Relaxed crystal structures

LaPtAu (P-62m), relaxed in r2SCAN:
{"group": "P-62m", "cell": {"a": 7.687, "c": 3.982}, "sites": [["La", "3f", 0.3913, 0, 0], ["Pt", "1a", 0, 0, 0], ["Pt", "2d", "1/3", "2/3", 0.5], ["Au", "3g", 0.7393, 0, 0.5]]}

La3Pt2Au4 (P-62m), relaxed in r2SCAN:
{"group": "P-62m", "cell": {"a": 7.851, "c": 3.888}, "sites": [["La", "3f", 0.3985, 0, 0], ["Au", "1a", 0, 0, 0], ["Pt", "2d", "1/3", "2/3", 0.5], ["Au", "3g", 0.729, 0, 0.5]]}

La3Pt2CuAu3 (P-62m), relaxed in r2SCAN:
{"group": "P-62m", "cell": {"a": 7.665, "c": 3.909}, "sites": [["La", "3f", 0.4074, 0, 0], ["Cu", "1a", 0, 0, 0], ["Pt", "2d", "1/3", "2/3", 0.5], ["Au", "3g", 0.7616, 0, 0.5]]}

LaPtAu (P-62m), relaxed in r2SCAN:
{"group": "P-62m", "cell": {"a": 7.762, "c": 3.908}, "sites": [["La", "3f", 0.3804, 0, 0], ["Au", "1a", 0, 0, 0], ["Au", "2d", "1/3", "2/3", 0.5], ["Pt", "3g", 0.7287, 0, 0.5]]}

La3Pt2Au3Bi (P-62m), relaxed in PBEsol:
{"group": "P-62m", "cell": {"a": 7.968, "c": 3.838}, "sites": [["La", "3f", 0.408, 0, 0], ["Bi", "1a", 0, 0, 0], ["Pt", "2d", "1/3", "2/3", 0.5], ["Au", "3g", 0.7129, 0, 0.5]]}

LuPtAu (P-62m), relaxed in r2SCAN:
{"group": "P-62m", "cell": {"a": 7.515, "c": 3.605}, "sites": [["Lu", "3f", 0.3873, 0, 0], ["Pt", "1a", 0, 0, 0], ["Pt", "2d", "1/3", "2/3", 0.5], ["Au", "3g", 0.7241, 0, 0.5]]}

HoPtAu (P-62m), relaxed in r2SCAN:
{"group": "P-62m", "cell": {"a": 7.548, "c": 3.66}, "sites": [["Ho", "3f", 0.3871, 0, 0], ["Pt", "1a", 0, 0, 0], ["Pt", "2d", "1/3", "2/3", 0.5], ["Au", "3g", 0.7257, 0, 0.5]]}

DyPtAu (P-62m), relaxed in r2SCAN:
{"group": "P-62m", "cell": {"a": 7.56, "c": 3.683}, "sites": [["Dy", "3f", 0.3874, 0, 0], ["Pt", "1a", 0, 0, 0], ["Pt", "2d", "1/3", "2/3", 0.5], ["Au", "3g", 0.7265, 0, 0.5]]}

DyPtAu (Pnma), relaxed in r2SCAN:
{"group": "Pnma", "cell": {"a": 7.139, "b": 3.908, "c": 8.728}, "sites": [["Dy", "4c", 0.0666, 0.25, 0.6924], ["Pt", "4c", 0.2214, 0.25, 0.3781], ["Au", "4c", 0.1279, 0.25, 0.0717]]}

DyPtAu (I4mm), relaxed in r2SCAN:
{"group": "I4mm", "cell": {"a": 3.656, "c": 8.932}, "sites": [["Dy", "2a", 0, 0, 0], ["Pt", "2a", 0, 0, 0.3451], ["Au", "2a", 0, 0, 0.6722]]}

DyPtAu (Cmcm), relaxed in r2SCAN:
{"group": "Cmcm", "cell": {"a": 4.498, "b": 9.499, "c": 5.628}, "sites": [["Dy", "4c", 0, 0.3055, 0.25], ["Pt", "4c", 0, 0.6167, 0.25], ["Au", "4a", 0, 0, 0]]}
